Relaxed structures from a DFT study of Zr(NEtMe)4 adsorbed on fluorinated β-Ga2O3(010), with 2.9 terminal F and 8.7 bridging F per nm²

They can include metastable forms and reference structures, such as a clean host or a free molecule. Learned potentials proposed many of the starting structures, and made any amorphous part.

A slab (C12F48Ga72H32N4O84Zr), relaxed in r2SCAN+rVV10 with the first 72 atoms held:
253
Lattice="14.7104 0 0 -4.4115 14.0154 0 0 0 34" pbc="T T F"
F 13.488 1.44 5
F 4.675 3.244 5.003
F 2.211 6.112 5
F 8.108 7.915 5.003
F 5.643 10.784 5
F -3.169 12.587 5.003
F 7.36 0.002 5.186
F 10.793 4.674 5.186
F -0.485 9.345 5.186
F 9.076 2.338 5.371
F -2.201 7.009 5.371
F 1.232 11.681 5.371
Ga 7.438 1.64 6.223
Ga 10.717 3.036 6.223
Ga 10.871 6.312 6.223
Ga -0.56 7.708 6.223
Ga -0.407 10.984 6.223
Ga 2.873 12.38 6.223
O 5.654 1.234 6.608
F 10.861 1.157 6.645
F 0.913 1.261 6.573
Ga 13.829 2.127 6.566
Ga 4.328 2.552 6.566
F 2.534 3.415 6.571
O 12.501 3.443 6.608
F 7.294 3.521 6.646
F -0.417 5.828 6.645
F 4.346 5.933 6.573
O 9.086 5.906 6.608
Ga 2.551 6.799 6.566
Ga 7.761 7.224 6.566
O 1.223 8.115 6.608
F 5.967 8.087 6.571
F 10.727 8.192 6.646
F 3.016 10.5 6.645
O -2.191 10.578 6.608
F 7.779 10.605 6.573
Ga 5.984 11.471 6.566
Ga -3.517 11.896 6.566
O 4.656 12.787 6.608
F 9.4 12.759 6.571
F -0.55 12.864 6.646
O 8.216 1.153 7.832
O 9.938 3.523 7.832
O 11.649 5.825 7.832
O -1.339 8.194 7.832
O 0.372 10.496 7.832
O 2.094 12.866 7.832
Ga 9.756 0.036 7.893
O 3.457 1.29 7.922
O -0.012 3.388 7.92
Ga 8.399 4.641 7.893
Ga 13.189 4.707 7.893
O 6.89 5.962 7.922
O 3.421 8.059 7.92
Ga -2.879 9.313 7.893
Ga 1.912 9.379 7.893
O 10.323 10.633 7.922
O 6.854 12.731 7.92
Ga 0.554 13.985 7.893
Ga 1.768 0.598 8.054
O 13.315 1.168 8.084
O 4.841 3.509 8.086
Ga 1.677 4.079 8.053
Ga 5.201 5.27 8.054
O 2.037 5.84 8.084
O 8.274 8.181 8.086
Ga 5.11 8.751 8.053
Ga 8.634 9.941 8.054
O 5.47 10.512 8.084
O -3.004 12.853 8.086
Ga 8.543 13.423 8.053
Ga 7.338 1.839 9.295
Ga 10.803 2.843 9.316
Ga 10.805 6.504 9.325
Ga -0.491 7.513 9.323
Ga -0.477 11.176 9.334
Ga 2.945 12.191 9.316
O 10.572 1.026 9.368
O 7.6 3.651 9.368
O -0.726 5.698 9.38
O 11.04 8.319 9.38
O 2.695 10.377 9.378
O -0.242 12.992 9.392
O 5.613 1.149 9.471
O 12.542 3.511 9.474
O 9.066 5.825 9.466
O 1.244 8.2 9.468
O -2.223 10.509 9.477
O 4.683 12.866 9.457
O 0.978 1.18 9.63
Ga -0.666 2.172 9.575
Ga 4.132 2.474 9.559
O 2.495 3.471 9.574
O 4.391 5.871 9.585
Ga 2.742 6.859 9.552
Ga 7.57 7.161 9.555
O 5.924 8.147 9.582
O 7.814 10.537 9.586
Ga 6.173 11.53 9.554
Ga -3.703 11.855 9.572
O 9.343 12.814 9.588
O 8.137 1.159 10.816
O 2.18 12.881 10.849
Ga 9.762 0.146 10.871
O 10.041 3.524 10.861
Ga 8.406 4.532 10.872
Ga -1.498 4.798 10.902
O 11.569 5.814 10.863
O -1.252 8.216 10.859
Ga -2.89 9.214 10.894
Ga 1.897 9.499 10.889
O 0.264 10.518 10.899
Ga 0.521 13.861 10.942
O 3.444 1.188 11.017
O -0.001 3.468 10.999
O 6.901 5.863 10.975
O 3.409 8.156 10.966
O 10.32 10.535 10.987
O 6.833 12.819 10.981
O 13.302 1.287 11.1
O 4.928 3.355 11.066
Ga 1.727 4.154 11.106
Ga 5.166 5.167 11.113
O 1.96 5.97 11.063
O 8.36 8.037 11.075
Ga 5.145 8.822 11.117
Ga 8.584 9.856 11.123
O 5.366 10.64 11.06
O -2.962 12.733 11.111
Ga 8.571 13.501 11.128
Ga 1.692 0.536 11.251
Ga 7.306 1.792 12.311
O 7.684 3.539 12.342
O 10.467 1.154 12.357
Ga 10.862 2.909 12.389
O -0.804 5.846 12.371
Ga 10.763 6.424 12.392
Ga -0.452 7.608 12.392
O 11.126 8.185 12.381
O 2.636 10.485 12.372
Ga -0.539 11.179 12.44
Ga 2.966 12.249 12.366
O 5.666 1.065 12.518
O 12.534 3.627 12.522
O 9.076 5.729 12.528
Ga 2.772 6.968 12.521
Ga 7.549 7.034 12.54
O 1.249 8.269 12.508
Ga 6.15 11.614 12.538
O -0.061 12.903 12.482
O 4.644 12.962 12.492
Ga -0.642 2.249 12.633
Ga 4.121 2.346 12.556
O 2.6 3.505 12.593
O 4.314 5.865 12.592
O 6.007 8.146 12.6
O -2.216 10.427 12.556
O 7.688 10.488 12.608
Ga 10.922 11.725 12.567
O 9.348 12.793 12.634
O 0.916 1.152 12.837
F 12.835 1.198 13.722
Ga 9.894 0.186 13.843
F 8.162 1.134 13.794
F 5.246 3.517 13.753
F 1.658 5.886 13.813
F 8.657 8.128 13.826
O 3.449 8.215 13.824
F 0.328 10.356 13.843
O 10.258 10.437 13.841
F 5.052 10.509 13.806
F -2.795 12.831 13.81
O 3.513 1.106 13.882
O 0.007 3.583 13.855
F 9.988 3.571 13.87
Ga 8.21 4.473 13.863
Ga -1.328 4.879 13.878
O 6.881 5.787 13.851
F 11.591 5.76 13.889
F -1.294 8.249 13.887
Ga 11.637 9.174 13.878
Ga 2.093 9.496 13.859
F 2.204 12.822 13.93
O 6.766 12.853 13.859
Ga 0.541 13.92 14.093
Ga 1.799 4.029 14.165
Ga 5.089 5.388 14.202
Ga 5.224 8.618 14.209
Ga 8.473 9.988 14.207
Ga 8.507 13.251 14.229
Ga 1.82 0.652 14.506
F 3.499 4.737 15.066
F 6.811 9.253 15.08
F -0.485 12.585 15.064
F 1.86 2.547 15.262
F 5.152 7 15.272
F 8.404 11.498 15.287
F 7.881 3.779 15.442
F 9.715 13.881 15.355
F 10.095 0.74 15.493
F -1.031 5.54 15.473
F 11.402 8.608 15.52
F 2.277 9.984 15.537
H 7.615 0.53 15.649
H 4.24 2.112 15.847
H 5.972 2.483 15.801
H -1.142 10.513 15.819
H -2.863 12.043 15.759
N 5.524 0.41 15.984
H 2.567 12.044 16.11
C 5.211 1.84 16.25
N 1.935 0.031 16.42
C 6.937 0.191 16.424
H -0.04 9.344 16.525
C -3.02 12.673 16.627
C -0.772 10.123 16.766
C 2.847 12.791 16.849
H 10.629 12.682 16.857
H 0.347 1.331 16.988
H 3.923 12.708 17.022
Zr -0.442 13.158 17.124
H 7.119 0.864 17.266
H 5.211 2.033 17.325
H 2.377 2.807 17.31
H -1.612 9.653 17.288
C 1.261 0.932 17.432
N -0.142 11.187 17.541
H -2.539 12.172 17.496
H 2.349 12.534 17.787
C 2.091 2.053 18.035
H 0.936 0.28 18.25
H 1.497 10.083 18.208
H 2.998 1.679 18.51
C 0.656 10.646 18.639
H 1.485 2.541 18.801
H 6.148 1.299 18.941
N 0.165 13.96 18.903
H -0.449 8.827 19.118
H 1.088 11.48 19.196
H -1.623 12.837 19.181
C 5.533 0.743 19.647
C -0.116 9.746 19.599
C -0.89 13.436 19.756
H -0.998 10.258 19.995
H 2.645 13.254 19.986
H 2.945 0.222 20.238
H 4.989 1.492 20.244
H 0.523 9.467 20.439
H -0.523 12.745 20.523
C 2.037 13.951 20.564
H 7.122 0.606 21.1
H 1.476 13.383 21.308

A slab (C12F48Ga72H32N4O84Zr), relaxed in r2SCAN+rVV10 with the first 72 atoms held:
253
Lattice="14.7104 0 0 -4.4115 14.0154 0 0 0 34" pbc="T T F"
F 13.488 1.44 5
F 4.675 3.244 5.003
F 2.211 6.112 5
F 8.108 7.915 5.003
F 5.643 10.784 5
F -3.169 12.587 5.003
F 7.36 0.002 5.186
F 10.793 4.674 5.186
F -0.485 9.345 5.186
F 9.076 2.338 5.371
F -2.201 7.009 5.371
F 1.232 11.681 5.371
Ga 7.438 1.64 6.223
Ga 10.717 3.036 6.223
Ga 10.871 6.312 6.223
Ga -0.56 7.708 6.223
Ga -0.407 10.984 6.223
Ga 2.873 12.38 6.223
O 5.654 1.234 6.608
F 10.861 1.157 6.645
F 0.913 1.261 6.573
Ga 13.829 2.127 6.566
Ga 4.328 2.552 6.566
F 2.534 3.415 6.571
O 12.501 3.443 6.608
F 7.294 3.521 6.646
F -0.417 5.828 6.645
F 4.346 5.933 6.573
O 9.086 5.906 6.608
Ga 2.551 6.799 6.566
Ga 7.761 7.224 6.566
O 1.223 8.115 6.608
F 5.967 8.087 6.571
F 10.727 8.192 6.646
F 3.016 10.5 6.645
O -2.191 10.578 6.608
F 7.779 10.605 6.573
Ga 5.984 11.471 6.566
Ga -3.517 11.896 6.566
O 4.656 12.787 6.608
F 9.4 12.759 6.571
F -0.55 12.864 6.646
O 8.216 1.153 7.832
O 9.938 3.523 7.832
O 11.649 5.825 7.832
O -1.339 8.194 7.832
O 0.372 10.496 7.832
O 2.094 12.866 7.832
Ga 9.756 0.036 7.893
O 3.457 1.29 7.922
O -0.012 3.388 7.92
Ga 8.399 4.641 7.893
Ga 13.189 4.707 7.893
O 6.89 5.962 7.922
O 3.421 8.059 7.92
Ga -2.879 9.313 7.893
Ga 1.912 9.379 7.893
O 10.323 10.633 7.922
O 6.854 12.731 7.92
Ga 0.554 13.985 7.893
Ga 1.768 0.598 8.054
O 13.315 1.168 8.084
O 4.841 3.509 8.086
Ga 1.677 4.079 8.053
Ga 5.201 5.27 8.054
O 2.037 5.84 8.084
O 8.274 8.181 8.086
Ga 5.11 8.751 8.053
Ga 8.634 9.941 8.054
O 5.47 10.512 8.084
O -3.004 12.853 8.086
Ga 8.543 13.423 8.053
Ga 7.351 1.834 9.316
Ga 10.818 2.837 9.294
Ga 10.797 6.501 9.315
Ga -0.488 7.516 9.333
Ga -0.475 11.179 9.323
Ga 2.935 12.188 9.327
O 10.552 1.025 9.369
O 7.583 3.651 9.37
O -0.72 5.699 9.392
O 11.051 8.314 9.379
O 2.703 10.372 9.383
O -0.242 12.995 9.381
O 5.611 1.165 9.476
O 12.543 3.528 9.468
O 9.061 5.824 9.455
O 1.258 8.182 9.478
O -2.209 10.492 9.468
O 4.675 12.866 9.466
O 0.951 1.205 9.576
Ga -0.686 2.202 9.555
Ga 4.111 2.504 9.574
O 2.465 3.495 9.627
O 4.403 5.877 9.594
Ga 2.739 6.837 9.572
Ga 7.57 7.159 9.552
O 5.93 8.155 9.583
O 7.818 10.546 9.582
Ga 6.171 11.531 9.555
Ga -3.708 11.831 9.553
O 9.352 12.819 9.583
O 10.018 3.514 10.814
O 11.567 5.808 10.844
Ga 9.741 0.143 10.873
O 8.106 1.152 10.864
Ga 8.396 4.531 10.871
Ga -1.486 4.831 10.942
O -1.227 8.174 10.899
Ga -2.861 9.193 10.889
Ga 1.923 9.477 10.901
O 0.286 10.481 10.861
O 2.169 12.874 10.867
Ga 0.527 13.894 10.904
O 3.441 1.211 11.003
O -0.001 3.489 11.015
O 6.912 5.872 10.983
O 3.426 8.156 10.986
O 10.338 10.533 10.967
O 6.839 12.83 10.975
Ga 1.715 0.521 11.112
O 13.226 1.318 11.055
O 4.847 3.391 11.098
Ga 5.172 5.191 11.139
O 2.007 5.957 11.114
O 8.386 8.052 11.052
Ga 5.162 8.835 11.121
Ga 8.6 9.87 11.114
O 5.382 10.654 11.075
O -2.927 12.72 11.065
Ga 8.576 13.522 11.11
Ga 1.751 4.142 11.243
O 10.457 1.134 12.347
Ga 10.842 2.879 12.311
Ga 7.284 1.771 12.393
O 7.698 3.523 12.363
Ga 10.789 6.438 12.365
Ga -0.43 7.51 12.441
O 11.122 8.201 12.373
O 2.608 10.503 12.398
Ga -0.517 11.09 12.391
Ga 2.97 12.264 12.399
O -0.177 12.856 12.375
O 5.612 1.051 12.527
Ga -0.681 2.322 12.546
O 12.484 3.604 12.512
O 9.113 5.725 12.477
O -0.919 5.789 12.491
Ga 7.608 7.081 12.531
O -2.214 10.42 12.509
Ga 6.194 11.655 12.537
Ga 10.975 11.72 12.524
O 4.66 12.958 12.527
O 0.841 1.171 12.597
Ga 4.082 2.426 12.632
Ga 2.836 6.968 12.57
O 6.066 8.205 12.599
O 1.249 8.26 12.554
O 7.739 10.544 12.599
O 9.426 12.814 12.585
O 4.406 5.889 12.661
O 2.521 3.526 12.835
F 12.902 1.139 13.71
F 5.309 3.481 13.703
F 10.013 3.549 13.806
Ga 8.284 4.494 13.843
F 1.836 5.876 13.809
F 8.704 8.183 13.796
O 3.501 8.266 13.825
O 10.305 10.475 13.831
F 5.088 10.572 13.832
F -2.631 12.814 13.819
O 6.855 12.899 13.849
Ga 9.928 0.191 13.863
O 3.42 1.112 13.874
F 8.154 1.1 13.87
O -0.08 3.572 13.871
O 7.015 5.853 13.861
F 11.525 5.852 13.94
F -1.279 8.335 13.856
Ga 11.655 9.187 13.864
Ga 2.088 9.495 13.886
F 0.321 10.455 13.885
F 2.14 12.929 13.893
Ga 0.344 13.824 13.883
Ga 13.168 4.748 14.094
Ga 1.625 0.651 14.184
Ga 5.286 5.449 14.244
Ga 5.282 8.714 14.197
Ga 8.528 10.069 14.206
Ga 8.646 13.287 14.195
Ga 1.607 4.03 14.473
F -0.534 6.053 15.112
F 6.944 9.443 15.073
F 10.212 13.93 15.065
F 1.486 2.097 15.307
F 5.367 7.224 15.284
F 8.583 11.679 15.27
F 10.238 0.866 15.453
F 8.06 3.925 15.485
F 4.278 4.801 15.522
F 11.438 8.64 15.518
F 0.062 13.169 15.482
F 2.22 9.93 15.578
H 12.131 2.116 15.675
H 13.873 2.446 15.73
H 10.522 4.009 15.762
H 1.503 6.745 15.852
N 12.625 4.162 15.977
H -0.202 8.136 15.985
H 11.127 6.539 16.107
C 12.909 2.713 16.154
H 3.122 6.267 16.319
N 1.639 4.687 16.352
C 11.236 4.387 16.487
C 2.068 6.106 16.523
H 3 3.07 16.674
C 10.908 5.811 16.883
C -0.377 8.38 17.03
H -1.169 9.137 17.044
Zr -0.462 5.3 17.123
H 9.841 5.869 17.112
H 12.914 2.452 17.211
C 2.385 3.733 17.277
H 11.116 3.744 17.364
H 0.537 8.828 17.433
H 1.885 6.443 17.552
H 1.635 3.099 17.761
H 11.452 6.117 17.78
N -0.808 7.197 17.775
H 4.126 4.891 17.853
C 3.305 4.353 18.318
N -0.954 4.27 18.819
H -2.336 8.176 18.808
H 12.208 2.876 18.868
H 3.735 3.53 18.892
H 2.809 5.013 19.028
C -1.445 7.572 19.035
H 0.788 5.448 19.126
H -1.801 6.667 19.53
C 12.825 3.44 19.566
H -0.26 9.321 19.573
C 0.142 4.722 19.658
H 11.269 4.903 19.925
H 0.799 3.899 19.969
C -0.544 8.354 19.987
H 13.391 2.696 20.146
H 0.373 7.799 20.204
C 11.903 4.223 20.496
H -0.194 5.271 20.547
H -1.065 8.536 20.929
H 11.255 3.535 21.043
H 12.458 4.807 21.232

A slab (C12F48Ga72H32N4O84Zr), relaxed in r2SCAN+rVV10 with the first 72 atoms held:
253
Lattice="14.7104 0 0 -4.4115 14.0154 0 0 0 34" pbc="T T F"
F 13.488 1.44 5
F 4.675 3.244 5.003
F 2.211 6.112 5
F 8.108 7.915 5.003
F 5.643 10.784 5
F -3.169 12.587 5.003
F 7.36 0.002 5.186
F 10.793 4.674 5.186
F -0.485 9.345 5.186
F 9.076 2.338 5.371
F -2.201 7.009 5.371
F 1.232 11.681 5.371
Ga 7.438 1.64 6.223
Ga 10.717 3.036 6.223
Ga 10.871 6.312 6.223
Ga -0.56 7.708 6.223
Ga -0.407 10.984 6.223
Ga 2.873 12.38 6.223
O 5.654 1.234 6.608
F 10.861 1.157 6.645
F 0.913 1.261 6.573
Ga 13.829 2.127 6.566
Ga 4.328 2.552 6.566
F 2.534 3.415 6.571
O 12.501 3.443 6.608
F 7.294 3.521 6.646
F -0.417 5.828 6.645
F 4.346 5.933 6.573
O 9.086 5.906 6.608
Ga 2.551 6.799 6.566
Ga 7.761 7.224 6.566
O 1.223 8.115 6.608
F 5.967 8.087 6.571
F 10.727 8.192 6.646
F 3.016 10.5 6.645
O -2.191 10.578 6.608
F 7.779 10.605 6.573
Ga 5.984 11.471 6.566
Ga -3.517 11.896 6.566
O 4.656 12.787 6.608
F 9.4 12.759 6.571
F -0.55 12.864 6.646
O 8.216 1.153 7.832
O 9.938 3.523 7.832
O 11.649 5.825 7.832
O -1.339 8.194 7.832
O 0.372 10.496 7.832
O 2.094 12.866 7.832
Ga 9.756 0.036 7.893
O 3.457 1.29 7.922
O -0.012 3.388 7.92
Ga 8.399 4.641 7.893
Ga 13.189 4.707 7.893
O 6.89 5.962 7.922
O 3.421 8.059 7.92
Ga -2.879 9.313 7.893
Ga 1.912 9.379 7.893
O 10.323 10.633 7.922
O 6.854 12.731 7.92
Ga 0.554 13.985 7.893
Ga 1.768 0.598 8.054
O 13.315 1.168 8.084
O 4.841 3.509 8.086
Ga 1.677 4.079 8.053
Ga 5.201 5.27 8.054
O 2.037 5.84 8.084
O 8.274 8.181 8.086
Ga 5.11 8.751 8.053
Ga 8.634 9.941 8.054
O 5.47 10.512 8.084
O -3.004 12.853 8.086
Ga 8.543 13.423 8.053
Ga 7.363 1.828 9.314
Ga 10.792 2.841 9.333
Ga 10.802 6.507 9.321
Ga -0.5 7.515 9.329
Ga -0.493 11.179 9.316
Ga 2.969 12.181 9.299
O 10.559 1.024 9.398
O 7.621 3.64 9.379
O -0.731 5.698 9.386
O 11.035 8.322 9.379
O 2.702 10.37 9.376
O -0.261 12.995 9.371
O 5.628 1.15 9.454
O 12.537 3.509 9.477
O 9.071 5.817 9.466
Ga 7.57 7.158 9.55
O 1.238 8.198 9.465
O -2.233 10.511 9.478
O 4.694 12.874 9.468
O 0.977 1.2 9.605
Ga 14.026 2.167 9.569
Ga 4.137 2.485 9.551
O 2.499 3.483 9.579
O 4.384 5.877 9.579
Ga 2.736 6.864 9.551
O 5.92 8.147 9.581
O 7.812 10.549 9.576
Ga 6.174 11.544 9.555
Ga -3.729 11.851 9.575
O 9.329 12.832 9.619
O 8.137 1.141 10.845
O 2.165 12.849 10.823
Ga 9.783 0.155 10.947
O 10.053 3.492 10.903
Ga 8.422 4.518 10.888
Ga -1.512 4.798 10.903
O 11.564 5.807 10.857
O -1.269 8.203 10.868
Ga 11.8 9.221 10.902
Ga 1.891 9.49 10.882
O 0.255 10.498 10.867
Ga 0.547 13.877 10.876
O 3.474 1.206 10.986
O 4.964 3.378 11.046
O -0.005 3.479 10.985
O 6.91 5.858 10.956
O 3.4 8.163 10.97
O 10.305 10.551 10.996
O 5.365 10.665 11.048
O 6.855 12.831 11.026
O 13.303 1.281 11.105
Ga 1.727 4.165 11.111
Ga 5.171 5.199 11.107
O 1.941 5.984 11.066
O 8.359 8.045 11.06
Ga 5.139 8.852 11.105
Ga 8.577 9.863 11.11
O -3.002 12.74 11.108
Ga 1.735 0.526 11.171
Ga 8.606 13.489 11.218
Ga 2.985 12.215 12.324
Ga 7.352 1.782 12.36
Ga 10.846 2.83 12.448
O 7.703 3.54 12.383
O -0.842 5.824 12.408
Ga 10.768 6.423 12.386
Ga -0.479 7.584 12.402
O 11.103 8.188 12.378
O 2.584 10.473 12.384
Ga -0.569 11.119 12.392
O -0.177 12.877 12.368
O 5.688 1.046 12.461
O 10.363 1.105 12.51
Ga 4.181 2.419 12.525
O 12.523 3.577 12.548
O 9.075 5.743 12.504
Ga 2.761 6.978 12.522
Ga 7.541 7.04 12.509
O 1.211 8.277 12.52
O -2.246 10.408 12.539
O 4.627 12.946 12.514
Ga -0.596 2.285 12.579
O 2.634 3.542 12.586
O 4.304 5.867 12.585
O 5.99 8.126 12.566
O 7.685 10.496 12.591
Ga 6.169 11.656 12.554
Ga 10.936 11.758 12.623
O 0.98 1.205 12.722
O 9.356 12.825 12.793
F 13.073 1.15 13.742
F 5.055 10.438 13.673
F 5.283 3.51 13.791
O 0.064 3.595 13.814
O 6.868 5.799 13.808
F 1.638 5.919 13.823
F 8.643 8.117 13.816
O 3.418 8.213 13.828
F -2.667 12.848 13.77
F 2.174 12.91 13.822
Ga 0.44 13.839 13.843
O 3.614 1.206 13.858
F 8.102 1.244 13.942
F 10.009 3.616 13.887
Ga 8.251 4.538 13.868
Ga -1.366 4.803 13.894
F 11.584 5.778 13.883
F -1.305 8.258 13.893
Ga 11.61 9.162 13.89
Ga 2.039 9.486 13.876
O 10.248 10.444 13.861
F 0.286 10.45 13.867
O 6.745 12.876 13.929
Ga 9.719 0.088 14.096
Ga 1.845 4.074 14.175
Ga 5.099 5.395 14.194
Ga 5.204 8.579 14.177
Ga 8.462 9.961 14.178
Ga 1.901 0.816 14.311
Ga 8.485 13.298 14.42
F 3.519 4.804 15.052
F 6.758 9.21 15.059
F 10.798 1.224 15.238
F 1.975 2.637 15.283
F 5.15 6.995 15.268
F 8.235 11.379 15.311
H 3.693 11.678 15.253
F 11.343 8.539 15.502
F 0.188 13.228 15.463
F 8.116 4.145 15.57
F -1.278 5.184 15.598
F 2.205 9.964 15.55
H 5.421 11.525 15.645
H 2.569 13.933 15.736
H 12.719 2.015 15.84
F 1.366 0.243 15.862
H -0.273 1.6 15.936
C 4.485 12.001 15.927
H 10.79 12.109 15.902
N 4.629 13.47 15.912
H 8.286 2.122 16.203
C 13.454 1.401 16.348
N 8.694 13.953 16.256
C 7.777 0.021 16.469
H 10.513 2.955 16.769
H 9.79 11.081 16.937
H 4.199 11.656 16.921
C 10.357 12.006 16.896
C 7.875 1.45 16.951
Zr 10.939 0.011 17.068
H 6.875 1.817 17.193
C 9.564 13.241 17.288
H 3.068 13.389 17.301
H 13.467 1.681 17.401
H 5.782 9.863 17.404
H -3.515 11.919 17.589
H 10.283 13.989 17.611
C 10.83 2.957 17.812
H 7.948 11.058 17.827
H 8.481 1.537 17.857
H 11.763 3.528 17.872
H 8.931 13.016 18.155
N 10.986 1.595 18.324
N 6.467 12.416 18.308
H 10.062 3.493 18.383
C 6.238 9.905 18.393
H 6.844 9.007 18.517
C 7.125 11.137 18.536
H 4.511 11.9 19
H 4.871 13.624 19.007
H 5.446 9.873 19.143
C 5.311 12.628 19.171
H 7.569 11.142 19.545
C 11.212 1.563 19.766
H 13.38 1.587 19.751
H 12.656 3.194 19.909
H 11.164 0.526 20.104
C 12.555 2.147 20.196
H 5.589 12.587 20.233
H 10.399 2.107 20.271
H 12.654 2.088 21.281
